Relaxed structures from a DFT study of the Σ7 (321) twin boundary in B20 CoSi

They can include metastable forms and reference structures, such as a clean host or a free molecule. Learned potentials proposed many of the starting structures, and made any amorphous part.

One form of the boundary (88 Co and 88 Si atoms), relaxed in r2SCAN:
176
Lattice="7.5905 0 0 2.5302 9.467 0 0 0 26.2815" pbc="T T T"
Si 2.832 5.934 0.053
Si 5.366 0.057 0.264
Co 6.134 2.234 0.348
Si 2.84 8.6 0.564
Co 1.08 1.389 0.753
Co 6.127 4.853 0.979
Co 4.651 7.123 1.067
Si 6.948 7.117 1.06
Si 5.367 9.321 1.235
Si 7.898 3.431 1.442
Co 8.661 5.616 1.512
Si 2.852 2.503 1.785
Co 3.593 4.763 1.916
Co 8.665 8.242 2.117
Co 4.663 1.037 2.26
Si 6.958 1.024 2.258
Si 5.354 3.216 2.423
Si 2.845 6.817 2.591
Co 3.617 9.009 2.715
Si 5.344 5.901 2.872
Co 6.139 8.214 3.061
Co 1.1 2.151 3.335
Si 1.897 4.39 3.442
Co 7.185 4.39 3.399
Si 7.905 6.595 3.528
Si 2.876 0.744 3.941
Co 3.607 2.905 3.961
Si 7.897 9.257 4.045
Co 6.129 2.054 4.28
Co 3.568 5.5 4.536
Co 2.149 7.752 4.524
Si 4.448 7.812 4.623
Si 0.364 0.542 4.747
Si 5.391 4.184 4.926
Co 6.129 6.349 4.868
Si 7.9 3.17 5.186
Co 8.639 5.408 5.405
Co 6.125 8.863 5.846
Co 2.228 1.743 5.988
Si 7.882 7.406 6.048
Co 6.199 0.075 6.069
Si 4.554 1.626 6.051
Si 2.718 3.957 6.155
Si 2.845 6.637 6.33
Co 3.679 8.953 6.628
Si 7.437 1.484 7.306
Co 8.119 3.646 7.285
Si 5.797 3.759 7.252
Co 6.578 5.973 7.279
Si 4.888 7.342 7.536
Co 4.011 5.199 7.657
Si 3 0.426 7.914
Si 9.574 8.366 7.909
Co 9.048 6.052 8.001
Co 3.999 2.623 8.093
Co 5.269 0.338 8.377
Si 7.251 7.609 8.616
Co 1.456 1.814 8.822
Si 2.257 4.001 8.755
Si 7.312 4.89 9.076
Co 6.527 2.641 9.181
Co 3.995 8.687 9.322
Si 3.159 6.428 9.53
Co 5.435 6.41 9.576
Si 4.757 4.184 9.68
Si 7.285 0.623 9.89
Co 9.035 7.908 10.032
Si 4.715 1.556 10.154
Co 6.513 8.738 10.411
Co 1.467 5.289 10.627
Co 2.958 3.033 10.693
Si 8.244 3.012 10.707
Si 2.22 0.822 10.804
Si 7.277 6.703 11.115
Co 6.522 4.516 11.159
Si 4.733 7.665 11.356
Co 3.992 5.366 11.538
Co 6.516 1.904 11.772
Co 2.936 9.116 11.859
Si 8.223 9.129 11.898
Si 2.219 6.918 12.048
Si 4.756 3.323 12.239
Co 3.986 1.148 12.303
Si 2.227 4.252 12.537
Co 1.464 1.977 12.687
Co 6.509 7.992 12.974
Si 5.696 5.744 13.06
Co 7.988 5.734 13.074
Si 7.289 3.533 13.194
Si 4.755 9.41 13.405
Co 3.986 7.233 13.488
Si 7.281 0.867 13.705
Co 9.041 8.079 13.894
Co 3.994 4.614 14.12
Si 3.173 2.35 14.2
Co 5.47 2.344 14.208
Si 4.754 0.146 14.375
Si 2.222 6.036 14.582
Co 1.459 3.851 14.653
Si 7.268 6.964 14.926
Co 6.528 4.704 15.057
Co 1.455 1.225 15.257
Si 3.163 8.443 15.399
Co 5.458 8.43 15.401
Si 4.767 6.251 15.563
Si 7.276 2.651 15.732
Co 6.504 0.458 15.856
Si 4.777 3.566 16.013
Co 3.982 1.253 16.202
Co 2.936 5.077 16.539
Co 9.02 7.316 16.476
Si 8.224 5.077 16.583
Si 2.216 2.873 16.669
Co 6.514 6.562 17.102
Si 7.244 8.723 17.082
Si 2.224 0.21 17.186
Co 3.992 7.413 17.42
Co 7.972 1.715 17.665
Co 6.553 3.967 17.677
Si 5.672 1.655 17.764
Si 9.757 8.925 17.887
Co 3.991 3.118 18.009
Si 4.73 5.283 18.067
Si 2.22 6.297 18.327
Co 1.482 4.059 18.546
Co 3.995 0.604 18.987
Co 7.893 7.724 19.128
Si 2.239 2.061 19.189
Si 5.566 7.841 19.191
Co 3.922 9.392 19.21
Si 7.403 5.51 19.296
Si 7.276 2.83 19.471
Co 6.442 0.514 19.769
Co 3.543 3.494 20.42
Si 4.324 5.708 20.393
Co 2.002 5.821 20.425
Si 2.684 7.983 20.447
Si 5.233 2.125 20.676
Co 6.109 4.268 20.798
Si 0.546 1.101 21.049
Co 1.072 3.415 21.142
Si 7.121 9.041 21.055
Co 6.122 6.844 21.234
Co 4.852 9.129 21.518
Si 2.87 1.858 21.757
Si 7.864 5.466 21.896
Co 8.664 7.653 21.963
Si 2.809 4.577 22.217
Co 3.594 6.826 22.322
Co 6.125 0.78 22.463
Si 6.961 3.039 22.671
Co 4.686 3.057 22.716
Si 5.364 5.283 22.821
Si 2.835 8.844 23.031
Co 1.086 1.559 23.173
Si 5.405 7.911 23.295
Co 3.608 0.729 23.552
Co 8.654 4.178 23.767
Co 7.163 6.434 23.834
Si 1.877 6.455 23.848
Si 7.901 8.645 23.944
Si 2.844 2.764 24.256
Co 3.599 4.951 24.3
Si 5.388 1.802 24.496
Co 6.129 4.101 24.678
Co 3.605 7.563 24.912
Si 1.897 0.338 25.039
Co 7.185 0.351 24.999
Si 7.902 2.549 25.189
Si 5.364 6.144 25.38
Co 6.135 8.319 25.444
Si 7.894 5.215 25.677
Co 8.656 7.49 25.828
Co 3.612 1.475 26.115
Co 2.133 3.733 26.215
Si 4.424 3.723 26.201

One form of the boundary (86 Co and 86 Si atoms), relaxed in r2SCAN:
172
Lattice="7.5905 0 0 2.5302 9.467 0 0 0 25.7245" pbc="T T T"
Co 4.921 6.931 0.014
Si 5.627 9.128 0.157
Si 8.162 3.264 0.376
Co 8.927 5.444 0.439
Si 3.116 2.33 0.688
Co 3.877 4.593 0.848
Co 8.918 8.053 1.045
Co 4.917 0.86 1.169
Si 7.211 0.856 1.174
Si 5.639 3.055 1.37
Si 3.105 6.637 1.535
Co 3.863 8.831 1.616
Si 5.632 5.691 1.86
Co 6.387 7.983 2.014
Co 1.352 1.973 2.231
Si 2.187 4.239 2.347
Co 7.465 4.224 2.349
Si 8.151 6.414 2.48
Si 3.121 0.55 2.773
Co 3.887 2.719 2.839
Si 8.136 9.094 2.911
Co 6.375 1.953 3.263
Co 3.882 5.366 3.457
Co 2.395 7.587 3.481
Si 4.677 7.643 3.515
Si 0.575 0.377 3.645
Co 6.357 6.138 3.964
Si 8.317 3.019 4.128
Si 5.728 3.969 4.093
Co 8.964 5.232 4.324
Co 2.366 1.525 4.702
Si 4.62 1.498 4.907
Si 3.147 3.72 4.875
Co 6.358 8.71 4.867
Co 8.875 9.454 4.892
Si 8.108 7.252 4.956
Si 3.019 6.355 5.412
Co 3.809 8.698 5.453
Co 7.474 4.043 5.885
Si 6.953 1.847 5.958
Co 4.89 4.93 6.001
Si 5.234 7.072 5.959
Si 9.583 8.42 6.681
Si 2.804 0.45 6.773
Co 3.635 2.711 6.805
Co 8.797 6.19 6.839
Co 5.128 0.514 7.028
Si 7.092 7.783 7.25
Si 1.863 4.091 7.256
Co 1.125 1.974 7.392
Si 6.875 5.162 7.669
Co 6.235 2.848 7.855
Co 3.747 8.862 8.093
Co 5.198 6.593 8.18
Si 4.49 4.339 8.251
Si 2.911 6.608 8.258
Si 7.02 0.817 8.547
Co 8.782 8.097 8.738
Si 4.451 1.732 8.804
Co 6.259 8.918 9.033
Co 2.662 3.212 9.3
Si 7.955 3.224 9.324
Co 8.775 5.47 9.305
Si 1.957 1.031 9.454
Co 6.24 4.707 9.818
Si 7.01 6.88 9.768
Si 4.495 7.83 10.025
Co 3.738 5.526 10.15
Co 6.25 2.094 10.424
Co 2.676 9.301 10.527
Si 7.962 9.319 10.556
Si 1.964 7.088 10.712
Si 4.485 3.501 10.881
Co 3.722 1.334 10.951
Si 1.968 4.42 11.173
Co 1.201 2.169 11.326
Co 6.248 8.177 11.619
Si 5.431 5.914 11.708
Co 7.725 5.905 11.724
Si 7.018 3.714 11.847
Si 1.959 0.126 12.046
Co 3.726 7.398 12.142
Si 7.022 1.059 12.348
Co 8.781 8.256 12.54
Co 3.727 4.787 12.773
Si 2.913 2.541 12.851
Co 5.199 2.536 12.876
Si 4.494 0.339 13.019
Si 1.959 6.203 13.238
Co 1.194 4.023 13.301
Si 7.004 7.137 13.55
Co 6.244 4.874 13.71
Co 1.202 1.414 13.907
Si 2.91 8.611 14.036
Co 5.203 8.607 14.031
Si 4.481 6.412 14.232
Si 7.016 2.83 14.397
Co 6.257 0.637 14.479
Si 4.489 3.776 14.723
Co 3.733 1.484 14.876
Co 8.769 7.494 15.093
Co 2.656 5.243 15.211
Si 7.934 5.228 15.209
Si 1.969 3.053 15.343
Si 7 8.917 15.635
Co 6.234 6.748 15.701
Si 1.985 0.373 15.773
Co 3.745 7.514 16.126
Co 7.726 1.88 16.343
Co 6.239 4.101 16.319
Si 5.444 1.824 16.378
Si 9.546 9.09 16.508
Co 3.763 3.329 16.826
Si 4.393 5.498 16.955
Si 1.803 6.448 16.99
Co 1.156 4.235 17.186
Co 7.755 7.942 17.564
Co 3.762 0.757 17.729
Si 6.973 5.747 17.737
Co 1.246 0.013 17.754
Si 2.013 2.215 17.818
Si 5.501 7.969 17.769
Co 6.312 0.769 18.315
Si 7.102 3.112 18.274
Co 2.646 5.424 18.747
Si 4.886 2.395 18.821
Si 3.167 7.62 18.821
Co 5.231 4.537 18.863
Si 0.537 1.047 19.544
Si 7.317 9.017 19.636
Co 1.324 3.277 19.702
Co 6.486 6.756 19.667
Co 4.993 8.953 19.89
Si 3.029 1.684 20.112
Si 8.258 5.376 20.118
Co 8.996 7.493 20.255
Si 3.246 4.305 20.531
Co 3.886 6.619 20.717
Co 6.373 0.605 20.955
Co 4.923 2.874 21.042
Si 7.209 2.859 21.12
Si 5.631 5.128 21.113
Si 3.101 8.65 21.409
Co 1.339 1.37 21.601
Si 5.67 7.735 21.666
Co 3.862 0.549 21.895
Co 1.346 3.997 22.167
Si 2.166 6.243 22.186
Co 7.459 6.255 22.162
Si 8.163 8.436 22.316
Si 3.11 2.587 22.63
Co 3.881 4.76 22.68
Si 5.626 1.637 22.887
Co 6.383 3.941 23.012
Co 3.87 7.373 23.286
Si 2.159 0.148 23.419
Co 7.444 0.166 23.39
Si 8.157 2.379 23.575
Si 5.636 5.966 23.743
Co 6.399 8.133 23.813
Si 8.153 5.047 24.035
Co 8.92 7.298 24.188
Co 3.873 1.29 24.481
Co 2.396 3.562 24.587
Si 4.69 3.554 24.57
Si 3.102 5.753 24.709
Si 8.162 9.341 24.908
Co 6.394 2.069 25.004
Si 3.099 8.408 25.211
Co 1.34 1.211 25.402
Co 6.394 4.68 25.635
Si 7.208 6.926 25.713

One form of the boundary (86 Co and 86 Si atoms), relaxed in r2SCAN:
172
Lattice="7.5905 0 0 2.5302 9.467 0 0 0 25.8865" pbc="T T T"
Co 6.265 4.719 0.204
Co 4.802 6.979 0.309
Si 7.086 6.974 0.296
Si 5.51 9.181 0.459
Si 8.036 3.307 0.68
Co 8.8 5.488 0.743
Si 2.976 2.375 0.976
Co 3.745 4.638 1.14
Co 8.797 8.102 1.36
Co 4.787 0.902 1.475
Si 7.091 0.904 1.47
Si 5.497 3.094 1.632
Si 2.979 6.676 1.831
Co 3.75 8.865 1.915
Si 5.511 5.751 2.144
Co 6.271 8.035 2.327
Co 1.221 2.037 2.562
Si 2.037 4.267 2.654
Co 7.331 4.278 2.653
Si 8.032 6.463 2.788
Si 2.99 0.598 3.084
Co 3.727 2.756 3.117
Si 8.022 9.143 3.248
Co 6.244 1.948 3.461
Co 3.741 5.383 3.734
Co 2.29 7.62 3.784
Si 4.577 7.662 3.826
Si 0.462 0.385 3.889
Si 5.488 3.988 4.194
Co 6.255 6.169 4.273
Si 8.049 3.092 4.532
Co 8.806 5.275 4.659
Co 2.232 1.583 5.054
Co 6.277 8.75 5.136
Co 6.28 0.053 5.246
Si 4.521 1.518 5.193
Si 2.971 3.755 5.21
Si 8.037 7.331 5.283
Si 2.984 6.395 5.679
Co 3.758 8.728 5.757
Co 6.222 2.733 5.948
Si 7.15 4.848 6.248
Si 7.836 1.326 6.317
Co 4.843 4.948 6.252
Si 5.197 7.119 6.37
Si 9.563 8.363 7.018
Si 2.885 0.437 7.102
Co 8.84 6.14 7.123
Co 3.735 2.758 7.155
Co 5.142 0.415 7.406
Si 7.14 7.642 7.675
Si 1.962 4.122 7.803
Co 1.373 1.967 7.994
Co 6.388 2.718 8.23
Co 3.84 8.83 8.42
Si 4.722 4.318 8.576
Si 2.991 6.567 8.585
Co 5.245 6.552 8.554
Si 7.134 0.765 8.953
Co 8.876 8.054 9.103
Si 4.576 1.691 9.171
Co 6.37 8.859 9.436
Co 2.835 3.182 9.725
Si 8.061 3.227 9.715
Co 8.925 5.432 9.706
Si 2.087 0.957 9.895
Si 7.109 6.774 10.086
Co 6.352 4.656 10.175
Si 4.598 7.777 10.386
Co 3.871 5.478 10.515
Co 6.376 2.045 10.82
Co 2.794 9.248 10.915
Si 8.077 9.262 10.937
Si 2.082 7.048 11.086
Co 3.851 1.28 11.346
Si 4.625 3.457 11.254
Si 2.099 4.38 11.564
Co 1.326 2.125 11.728
Co 6.369 8.122 11.989
Si 5.559 5.866 12.065
Co 7.85 5.86 12.095
Si 7.142 3.676 12.219
Si 2.082 0.075 12.438
Co 3.847 7.354 12.514
Si 7.145 1.011 12.735
Co 8.906 8.207 12.922
Co 3.855 4.748 13.148
Si 3.035 2.493 13.239
Co 5.318 2.488 13.252
Si 4.61 0.286 13.402
Si 2.085 6.16 13.624
Co 1.321 3.979 13.686
Si 7.144 7.092 13.919
Co 6.375 4.829 14.083
Co 1.324 1.365 14.303
Si 3.03 8.563 14.413
Co 5.333 8.565 14.419
Si 4.623 6.373 14.576
Si 7.142 2.791 14.774
Co 6.37 0.602 14.859
Si 4.609 3.716 15.087
Co 3.85 1.432 15.27
Co 8.9 7.43 15.506
Co 2.79 5.189 15.596
Si 8.084 5.2 15.598
Si 2.088 3.004 15.731
Si 7.131 8.869 16.027
Co 6.394 6.711 16.061
Si 2.099 0.324 16.191
Co 3.877 7.519 16.404
Co 7.83 1.847 16.727
Co 6.379 4.084 16.677
Si 5.544 1.805 16.769
Si 9.659 9.082 16.833
Si 4.633 5.479 17.137
Co 3.866 3.298 17.216
Si 2.072 6.375 17.475
Co 1.315 4.192 17.602
Co 7.889 7.884 17.997
Co 3.844 0.717 18.079
Si 5.6 7.949 18.136
Si 2.084 2.136 18.226
Si 7.149 5.712 18.154
Co 3.84 9.414 18.189
Si 7.137 3.072 18.622
Co 6.363 0.739 18.7
Co 3.899 6.734 18.892
Co 5.278 4.519 19.195
Si 2.971 4.619 19.191
Si 4.924 2.348 19.314
Si 2.285 8.141 19.261
Si 0.558 1.104 19.961
Si 7.236 9.03 20.045
Co 1.28 3.327 20.066
Co 6.386 6.709 20.099
Co 4.979 9.052 20.349
Si 2.981 1.825 20.618
Si 8.159 5.345 20.746
Co 8.748 7.5 20.938
Co 3.733 6.749 21.173
Co 6.281 0.637 21.364
Co 4.876 2.915 21.497
Si 7.13 2.9 21.529
Si 5.399 5.149 21.52
Si 2.987 8.702 21.896
Co 1.244 1.413 22.046
Si 5.545 7.776 22.115
Co 3.751 0.608 22.38
Co 1.196 4.035 22.649
Si 2.06 6.24 22.658
Co 7.285 6.285 22.669
Si 8.034 8.51 22.839
Si 3.012 2.693 23.029
Co 3.769 4.811 23.118
Si 5.523 1.69 23.329
Co 6.25 3.989 23.458
Co 3.745 7.422 23.763
Si 2.044 0.205 23.88
Co 7.326 0.219 23.859
Si 8.038 2.419 24.029
Si 5.496 6.01 24.197
Co 6.27 8.187 24.289
Si 8.021 5.087 24.507
Co 8.795 7.342 24.671
Co 3.752 1.345 24.932
Co 2.271 3.607 25.039
Si 4.562 3.602 25.008
Si 2.978 5.791 25.163
Si 8.038 9.392 25.381
Co 6.273 2.113 25.457
Si 2.976 8.456 25.678
Co 1.214 1.26 25.865

The cleaved cell (88 Co and 88 Si atoms, net moment 13.9 μB), relaxed in r2SCAN:
176
Lattice="7.5905 0 0 2.5302 9.467 0 0 0 39.2815" pbc="T T F"
Si 2.955 6.951 6.582
Co 3.836 9.214 7.305
Si 5.686 3.687 7.497
Co 7.909 3.657 7.615
Co 6.565 5.878 7.595
Si 7.225 1.463 7.68
Co 3.98 5.259 7.935
Si 4.94 7.372 7.863
Co 9.095 6.066 8.241
Si 9.612 8.425 8.189
Si 3.164 0.389 8.556
Co 4.064 2.608 8.64
Si 7.333 7.646 8.727
Co 5.432 0.378 8.768
Si 2.248 3.963 8.911
Co 1.468 1.794 9.098
Si 7.331 4.9 9.392
Co 6.528 2.624 9.617
Si 3.165 6.426 9.823
Co 4.022 8.676 9.797
Co 5.442 6.395 9.908
Si 4.764 4.217 10.011
Si 7.316 0.619 10.249
Co 9.057 7.918 10.347
Si 4.737 1.562 10.559
Co 6.536 8.716 10.68
Co 1.488 5.296 10.921
Co 2.929 3.035 11.016
Si 8.263 3.033 11.025
Si 2.249 0.84 11.16
Si 7.309 6.706 11.405
Co 6.527 4.518 11.49
Si 4.773 7.636 11.714
Co 4.011 5.358 11.875
Co 6.535 1.931 12.144
Co 2.946 9.11 12.22
Si 8.24 9.117 12.218
Si 2.238 6.913 12.367
Si 4.755 3.321 12.577
Co 4.004 1.135 12.659
Si 2.233 4.262 12.856
Co 1.489 1.984 13.031
Co 6.534 7.992 13.302
Si 5.717 5.747 13.393
Co 8.004 5.741 13.398
Si 7.311 3.547 13.539
Si 4.773 9.407 13.746
Co 4.004 7.231 13.833
Si 7.303 0.869 14.05
Co 9.066 8.076 14.23
Si 3.192 2.356 14.544
Co 4.01 4.617 14.463
Co 5.487 2.344 14.553
Si 4.778 0.143 14.715
Si 2.24 6.036 14.911
Co 1.481 3.856 14.988
Si 7.288 6.967 15.256
Co 6.546 4.71 15.4
Co 1.474 1.226 15.596
Si 3.185 8.445 15.733
Co 5.485 8.434 15.737
Si 4.791 6.254 15.896
Si 7.299 2.66 16.07
Co 6.531 0.463 16.198
Si 4.8 3.571 16.355
Co 4.006 1.258 16.548
Co 9.041 7.319 16.812
Co 2.942 5.066 16.886
Si 8.24 5.086 16.916
Si 2.242 2.865 17
Co 6.532 6.562 17.445
Si 7.267 8.717 17.41
Si 2.244 0.211 17.523
Co 4.013 7.427 17.737
Co 7.995 1.741 18.009
Co 6.588 3.977 18.045
Si 5.697 1.656 18.1
Si 9.778 8.93 18.226
Co 4.009 3.127 18.355
Si 4.75 5.302 18.403
Si 2.266 6.317 18.664
Co 1.515 4.055 18.914
Co 4.026 0.59 19.279
Si 2.264 2.035 19.537
Co 7.911 7.724 19.494
Si 5.574 7.828 19.52
Co 3.937 9.39 19.547
Si 7.401 5.517 19.665
Si 7.275 2.807 19.834
Co 6.451 0.514 20.111
Si 4.316 5.708 20.719
Co 3.506 3.496 20.773
Co 1.987 5.821 20.75
Si 2.681 7.994 20.799
Si 5.209 2.114 21.004
Co 6.089 4.255 21.135
Si 0.544 1.092 21.403
Si 7.096 9.049 21.4
Co 1.062 3.424 21.495
Co 6.108 6.841 21.58
Co 4.827 9.119 21.882
Si 2.853 1.843 22.111
Si 7.853 5.468 22.245
Co 8.646 7.652 22.306
Si 2.791 4.584 22.575
Co 3.574 6.825 22.661
Co 6.109 0.776 22.809
Si 6.945 3.034 23.022
Co 4.67 3.06 23.047
Si 5.346 5.284 23.165
Si 2.816 8.84 23.382
Co 1.066 1.556 23.529
Si 5.384 7.904 23.652
Co 3.593 0.726 23.906
Co 8.636 4.18 24.116
Co 7.143 6.433 24.183
Si 1.859 6.457 24.198
Si 7.881 8.642 24.292
Si 2.826 2.765 24.597
Co 3.585 4.952 24.653
Si 5.372 1.802 24.843
Co 6.109 4.095 25.021
Co 7.166 0.349 25.35
Co 3.584 7.563 25.267
Si 1.878 0.334 25.384
Si 7.879 2.549 25.537
Si 5.346 6.141 25.732
Co 6.117 8.315 25.8
Si 7.875 5.215 26.026
Co 8.64 7.489 26.18
Co 3.594 1.466 26.461
Si 4.411 3.722 26.547
Co 2.116 3.738 26.557
Si 2.818 5.938 26.692
Si 5.353 0.056 26.893
Co 6.116 2.231 26.99
Si 2.82 8.599 27.199
Co 1.055 1.388 27.379
Co 6.112 4.857 27.607
Co 4.635 7.107 27.716
Si 6.933 7.111 27.691
Si 5.335 9.303 27.858
Si 7.876 3.432 28.074
Co 8.647 5.624 28.144
Si 2.818 2.493 28.359
Co 3.593 4.781 28.573
Co 8.65 8.252 28.766
Co 4.665 1.028 28.913
Si 6.947 1.029 28.932
Si 5.382 3.23 29.058
Si 2.822 6.822 29.266
Co 3.577 8.995 29.34
Si 5.355 5.892 29.536
Co 6.111 8.157 29.683
Co 1.035 2.141 29.997
Si 1.877 4.394 30.039
Co 7.201 4.4 30.05
Si 7.88 6.619 30.169
Si 2.792 0.699 30.441
Co 3.584 2.902 30.436
Si 7.874 9.248 30.676
Co 6.119 2.208 31.021
Co 3.542 5.522 31.182
Co 2.129 7.74 31.261
Si 4.402 7.756 31.341
Si 0.398 0.487 31.628
Co 6.143 6.294 31.573
Si 5.384 4.211 31.674
Si 7.964 3.221 31.951
Co 8.669 5.451 31.979
Co 6.103 8.896 32.206
Co 2.179 1.759 32.315
Si 4.391 1.581 32.471
Si 2.692 3.891 32.537
Co 6.046 0.118 32.658
Si 7.824 7.481 32.699

The cleaved cell (88 Co and 88 Si atoms, net moment 14.9 μB), relaxed in r2SCAN:
176
Lattice="7.5905 0 0 2.5302 9.467 0 0 0 39.2815" pbc="T T F"
Co 3.887 9.423 6.72
Si 5.681 3.686 6.86
Co 7.901 3.681 6.989
Co 6.504 5.911 6.955
Si 7.241 1.495 7.052
Si 4.729 7.348 7.149
Co 4.039 5.195 7.413
Si 9.748 8.28 7.461
Co 9.02 6.034 7.709
Si 3.214 0.381 7.976
Co 4.08 2.568 8.012
Co 5.5 0.335 8.13
Si 7.3 7.654 8.051
Si 2.271 3.956 8.242
Co 1.489 1.818 8.486
Si 7.305 4.912 8.755
Co 6.542 2.617 8.974
Si 3.174 6.424 9.156
Co 4.06 8.664 9.19
Co 5.447 6.418 9.273
Si 4.757 4.208 9.375
Si 7.344 0.6 9.581
Co 9.06 7.908 9.657
Si 4.757 1.547 9.917
Co 6.556 8.704 10.033
Co 1.499 5.333 10.306
Si 8.264 3.035 10.393
Co 2.928 3.054 10.387
Si 2.253 0.853 10.533
Co 6.521 4.52 10.848
Si 7.302 6.698 10.774
Si 4.773 7.635 11.086
Co 4.022 5.35 11.235
Co 6.543 1.929 11.501
Co 2.939 9.109 11.577
Si 8.246 9.126 11.581
Si 2.25 6.921 11.741
Si 4.761 3.317 11.946
Co 4.005 1.137 12.018
Si 2.241 4.262 12.23
Co 1.492 1.987 12.399
Co 6.54 7.995 12.658
Si 5.723 5.748 12.763
Co 8.01 5.738 12.758
Si 7.314 3.544 12.906
Si 4.776 9.41 13.111
Co 4.009 7.232 13.199
Si 7.307 0.872 13.413
Co 9.069 8.079 13.594
Co 4.014 4.619 13.829
Co 5.491 2.345 13.919
Si 3.196 2.356 13.912
Si 4.781 0.144 14.08
Si 2.243 6.038 14.281
Co 1.485 3.857 14.356
Si 7.292 6.968 14.62
Co 6.549 4.712 14.763
Co 1.478 1.226 14.961
Si 3.189 8.447 15.101
Co 5.49 8.435 15.098
Si 4.795 6.255 15.264
Si 7.303 2.661 15.438
Co 6.535 0.464 15.561
Si 4.805 3.572 15.722
Co 4.009 1.258 15.912
Co 9.044 7.321 16.176
Co 2.947 5.067 16.252
Si 8.244 5.087 16.283
Si 2.245 2.866 16.368
Co 6.536 6.563 16.808
Si 7.27 8.718 16.776
Si 2.248 0.211 16.889
Co 4.017 7.428 17.104
Co 7.998 1.741 17.374
Co 6.591 3.978 17.411
Si 5.7 1.657 17.465
Si 9.78 8.93 17.592
Co 4.012 3.126 17.72
Si 4.754 5.302 17.771
Si 2.268 6.318 18.03
Co 1.516 4.056 18.28
Co 4.029 0.59 18.642
Si 2.268 2.036 18.903
Co 7.915 7.726 18.86
Si 5.578 7.831 18.887
Co 3.939 9.392 18.912
Si 7.404 5.518 19.031
Si 7.277 2.808 19.2
Co 6.452 0.517 19.476
Co 3.506 3.501 20.138
Si 4.317 5.712 20.086
Co 1.988 5.823 20.116
Si 2.682 7.998 20.165
Si 5.209 2.116 20.369
Co 6.089 4.258 20.499
Si 0.545 1.094 20.769
Si 7.098 9.052 20.766
Co 1.062 3.427 20.861
Co 6.109 6.844 20.946
Co 4.828 9.122 21.247
Si 2.853 1.847 21.477
Si 7.854 5.471 21.611
Co 8.648 7.655 21.672
Si 2.792 4.587 21.942
Co 3.575 6.829 22.026
Co 6.109 0.779 22.174
Si 6.945 3.037 22.388
Co 4.67 3.063 22.411
Si 5.347 5.287 22.531
Si 2.818 8.843 22.749
Co 1.067 1.56 22.895
Si 5.385 7.908 23.018
Co 3.594 0.73 23.27
Co 8.636 4.182 23.48
Co 7.144 6.436 23.549
Si 1.86 6.46 23.564
Si 7.883 8.645 23.658
Si 2.826 2.768 23.963
Co 3.587 4.957 24.019
Si 5.372 1.806 24.209
Co 6.109 4.1 24.387
Co 3.587 7.565 24.634
Co 7.167 0.352 24.715
Si 1.879 0.338 24.752
Si 7.878 2.552 24.903
Si 5.349 6.145 25.101
Co 6.119 8.319 25.164
Si 7.875 5.219 25.393
Co 8.642 7.492 25.544
Co 3.594 1.472 25.823
Co 2.111 3.739 25.919
Si 4.408 3.729 25.916
Si 2.82 5.94 26.058
Si 5.353 0.059 26.261
Co 6.115 2.237 26.352
Si 2.823 8.602 26.563
Co 1.057 1.393 26.748
Co 6.112 4.86 26.975
Co 4.64 7.12 27.082
Si 6.936 7.114 27.059
Si 5.344 9.311 27.229
Si 7.876 3.437 27.434
Co 8.65 5.625 27.51
Si 2.825 2.499 27.725
Co 3.593 4.787 27.928
Co 8.655 8.25 28.123
Co 4.667 1.023 28.269
Si 6.943 1.034 28.29
Si 5.368 3.228 28.426
Si 2.831 6.824 28.627
Co 3.578 9.009 28.703
Si 5.341 5.902 28.903
Co 6.107 8.162 29.061
Co 1.034 2.147 29.357
Si 1.882 4.419 29.419
Co 7.19 4.398 29.402
Si 7.892 6.618 29.535
Si 2.801 0.707 29.811
Co 3.56 2.903 29.804
Si 7.896 9.244 30.038
Co 6.12 2.21 30.405
Co 3.554 5.523 30.614
Co 2.16 7.765 30.565
Si 4.404 7.765 30.753
Si 0.35 0.513 30.927
Co 6.153 6.3 30.931
Si 5.371 4.215 30.991
Si 7.948 3.228 31.308
Co 8.619 5.426 31.341
Co 6.113 8.894 31.585
Co 2.16 1.76 31.701
Si 4.394 1.576 31.829
Si 2.677 3.884 31.886
Co 6.043 0.111 32.03
Si 7.841 7.457 32.091
Si 2.617 6.631 32.562
